Relaxed surfaces of SbHfSc7W11O48 (P1)

Miller indices refer to the conventional cell with roughly a = 9.7 Å, b = 13.4 Å, c = 9.6 Å, alpha = 90.0°, beta = 90.0°, gamma = 90.0°. A slab's termination, or an adsorbate's site, needn't be the most stable one. Unless it was free, the lattice is the bulk crystal's, which may come from another functional.

A (010) slab (1 Hf, 48 O, 1 Sb, 7 Sc and 11 W atoms), relaxed in r2SCAN with the first 25 atoms held:
68
Lattice="9.6193 0 0 0.0117 9.7267 0 0 0 28.091" pbc="T T F"
O 3.574 1.207 11.55
O 4.006 8.056 11.965
O 5.687 3.248 12.055
Sc 2.478 9.485 12.242
Sc 7.186 4.525 12.255
O 0.774 0.932 12.641
O 8.855 5.856 12.571
W 0.975 6.114 12.627
W 8.653 1.241 12.668
O 8.413 2.966 13
O 1.289 7.81 12.972
O 7.891 0.248 13.943
O 1.709 5.079 13.931
O 6.608 5.097 14.223
O 3.076 0.129 14.257
O 3.423 2.923 15.115
O 6.138 7.801 15.143
W 3.775 1.188 15.472
O 4.078 5.76 15.512
W 5.854 6.083 15.465
O 5.526 0.941 15.562
Hf 2.402 4.595 15.763
Sc 7.228 9.472 15.796
O 0.799 3.331 16.191
O 8.84 8.148 16.198
O 7.845 4.635 7.612
O 1.746 9.584 7.666
O 8.368 1.95 8.46
O 1.436 6.853 8.452
O 0.809 4.056 8.728
W 8.656 3.699 8.788
W 0.992 8.565 8.811
O 8.819 8.828 8.768
Sc 7.298 0.407 9.235
Sc 2.385 5.204 9.224
O 5.722 1.634 9.42
O 4.055 6.513 9.522
O 3.574 3.738 9.84
O 6.066 8.548 9.911
O 8.003 4.127 10.416
O 1.62 8.98 10.45
Sb 4.645 2.471 10.682
W 5.063 7.33 10.72
O 7.952 0.779 11.125
O 1.698 5.653 11.1
O 6.096 6.153 11.563
O 1.327 6.186 16.625
O 8.344 1.346 16.659
O 3.06 0.746 17.04
O 6.559 5.623 17.033
W 9.396 2.52 17.443
W 0.243 7.371 17.423
O 3.146 4.161 17.694
O 6.485 9.016 17.739
O 8.424 3.703 18.345
O 1.198 8.571 18.323
O 0.817 1.672 18.593
O 8.836 6.509 18.574
Sc 2.502 0.384 18.89
Sc 7.126 5.271 18.885
W 3.806 3.741 19.324
W 5.83 8.606 19.347
O 5.59 4.041 19.369
O 4.033 8.9 19.385
O 3.419 2.019 19.691
O 6.231 6.876 19.714
O 3.04 4.736 20.479
O 6.593 9.609 20.503

A (010) slab (1 Hf, 48 O, 1 Sb, 7 Sc and 11 W atoms), relaxed in r2SCAN with the first 25 atoms held:
68
Lattice="9.6193 0 0 0.0117 9.7267 0 0 0 28.0903" pbc="T T F"
O 0.787 1.68 11.88
O 8.853 6.514 11.869
Sc 2.395 0.355 12.323
Sc 7.22 5.227 12.307
O 5.549 4.001 12.503
O 4.084 8.894 12.537
W 3.798 3.752 12.586
W 5.838 8.606 12.607
O 3.463 2.049 12.934
O 6.135 6.88 12.926
O 3.1 4.796 13.816
O 6.57 9.597 13.868
O 7.894 4.714 14.147
O 1.697 9.606 14.154
O 8.417 1.994 15.083
O 1.309 6.878 15.094
W 8.661 3.715 15.415
O 0.78 4.029 15.437
W 0.983 8.581 15.436
O 8.855 8.836 15.507
Sc 7.182 0.426 15.808
Sc 2.475 5.211 15.802
O 5.705 1.742 16.032
O 4.025 6.611 16.118
O 3.552 3.762 16.554
O 3.022 0.17 7.592
O 6.618 5.126 7.557
O 3.347 2.964 8.298
O 6.187 7.828 8.356
O 3.99 5.759 8.621
O 5.567 0.937 8.672
W 3.78 1.217 8.709
W 5.812 6.102 8.705
Hf 2.48 4.563 9.189
Sc 7.113 9.44 9.214
O 0.822 3.313 9.457
O 8.783 8.146 9.483
O 8.431 1.243 9.738
O 1.2 6.104 9.667
O 3.143 0.853 10.322
O 6.436 5.683 10.31
W 9.393 2.441 10.638
W 0.22 7.305 10.623
O 3.086 4.241 10.976
O 6.555 9.087 11.035
O 8.331 3.62 11.393
O 1.281 8.487 11.379
O 6.092 8.54 16.508
O 7.969 4.175 16.959
O 1.718 9.051 16.96
Sb 4.645 2.5 17.403
W 5.075 7.354 17.359
O 1.605 5.72 17.591
O 8.001 0.828 17.651
O 3.594 1.217 18.245
O 6.093 6.15 18.168
O 4.061 8.163 18.555
O 5.72 3.348 18.66
Sc 2.393 9.482 18.836
Sc 7.312 4.549 18.857
W 1.007 6.116 19.244
O 0.805 0.897 19.343
W 8.65 1.243 19.282
O 8.836 5.834 19.319
O 8.356 2.989 19.625
O 1.441 7.83 19.607
O 7.841 0.293 20.448
O 1.794 5.094 20.365

A (001) slab (2 Hf, 96 O, 2 Sb, 14 Sc and 22 W atoms), relaxed in r2SCAN with the first 86 atoms held:
136
Lattice="9.7267 0 0 0.0485 13.3697 0 0 0 35.8228" pbc="T T F"
O 3.778 12.566 11.838
O 1.174 0.839 11.863
W 1.156 4.762 12.063
W 3.768 8.598 12.085
O 8.024 1.254 12.287
O 6.628 12.13 12.308
O 5.728 4.801 12.361
O 8.911 8.549 12.365
Sb 2.455 0.005 12.921
W 7.313 0.008 13.333
O 0.911 4.851 13.814
O 4.019 8.516 13.836
O 3.218 1.345 13.973
O 1.761 12.045 13.993
W 6.053 4.755 14.136
W 8.625 8.62 14.12
O 8.61 12.629 14.342
O 6.083 0.768 14.361
O 7.771 4.433 14.418
O 6.899 8.938 14.418
O 5.641 6.316 14.843
O 9.046 7.058 14.845
O 9.616 9.881 14.85
O 5.068 3.513 14.891
Sc 4.497 1.545 15.471
Sc 9.444 5.086 15.506
Sc 5.247 8.32 15.506
Sc 0.446 11.82 15.472
O 0.795 0.388 16.248
O 0.221 3.234 16.18
O 4.735 10.16 16.18
O 4.155 13.004 16.258
O 3.676 7.496 16.641
O 2.94 2.291 16.699
O 1.274 5.888 16.66
O 2.016 11.096 16.706
W 1.215 1.958 16.941
W 3.737 11.428 16.948
O 5.83 1.862 17.138
O 8.121 5.489 17.119
O 6.536 7.883 17.137
O 8.858 11.52 17.135
W 2.483 6.695 17.662
W 7.342 6.688 18.157
O 0.908 1.932 18.682
O 3.307 5.482 18.703
O 1.704 7.894 18.696
O 4.053 11.451 18.686
W 6.09 1.918 18.877
W 8.606 11.45 18.883
O 7.787 2.263 19.189
O 6.135 5.868 19.207
O 8.556 7.494 19.151
O 6.902 11.108 19.211
O 5.673 0.361 19.583
O 5.055 3.223 19.612
O 9.632 10.168 19.595
O 9.029 13.014 19.596
Hf 4.572 5.054 20.305
Sc 0.381 8.337 20.305
Sc 9.463 1.533 20.376
Sc 5.238 11.816 20.379
O 0.108 3.548 20.984
O 0.777 6.328 20.967
O 4.191 7.008 20.985
O 4.823 9.83 21.005
O 2.902 4.407 21.328
O 2.076 8.948 21.372
O 1.186 0.842 21.482
O 3.789 12.568 21.457
W 1.167 4.764 21.682
W 3.78 8.6 21.705
O 8.036 1.256 21.906
O 6.639 12.132 21.927
O 5.74 4.803 21.98
O 8.923 8.552 21.984
Sb 2.466 0.007 22.54
W 7.325 0.011 22.953
O 0.922 4.854 23.433
O 4.03 8.518 23.455
O 3.229 1.348 23.592
O 1.772 12.047 23.613
W 8.636 8.622 23.739
W 6.065 4.757 23.755
O 6.095 0.771 23.98
O 8.622 12.631 23.962
O 7.49 6.446 7.009
O 5.855 1.878 7.565
O 8.789 11.485 7.551
O 6.234 8.571 8.281
W 7.079 7.099 8.535
W 8.622 11.46 9.244
W 6.059 1.91 9.251
O 5.916 5.911 9.434
O 8.616 7.436 9.49
O 7.786 2.209 9.622
O 6.894 11.218 9.662
O 5.537 0.333 9.92
O 9.663 10.126 9.918
O 9.175 13.057 9.895
O 4.987 3.25 9.953
Hf 4.719 5.071 10.714
Sc 0.185 8.305 10.679
Sc 9.356 1.475 10.809
Sc 5.322 11.858 10.812
O 0.187 3.485 11.319
O 4.722 9.89 11.345
O 0.679 6.3 11.365
O 4.235 7.023 11.367
O 2.875 4.552 11.538
O 2.067 8.806 11.643
O 7.785 4.632 24.136
O 6.912 8.767 24.125
O 5.516 6.277 24.45
O 5.212 3.409 24.507
O 9.165 7.107 24.475
O 9.497 9.964 24.519
Sc 4.394 1.542 25.116
Sc 0.551 11.853 25.093
Sc 9.668 5.124 25.173
Sc 5.088 8.301 25.155
O 0.104 3.246 25.83
O 4.839 10.176 25.777
O 4.343 13.061 25.929
O 0.518 0.303 25.971
O 2.829 2.094 26.282
O 1.311 5.858 26.315
O 2.057 11.185 26.296
O 3.887 7.536 26.451
W 1.072 1.907 26.599
W 3.823 11.455 26.571
O 3.925 4.704 26.973
W 2.946 6.11 27.167
O 4.128 11.423 28.243
O 0.81 1.946 28.279
O 2.695 6.368 28.839
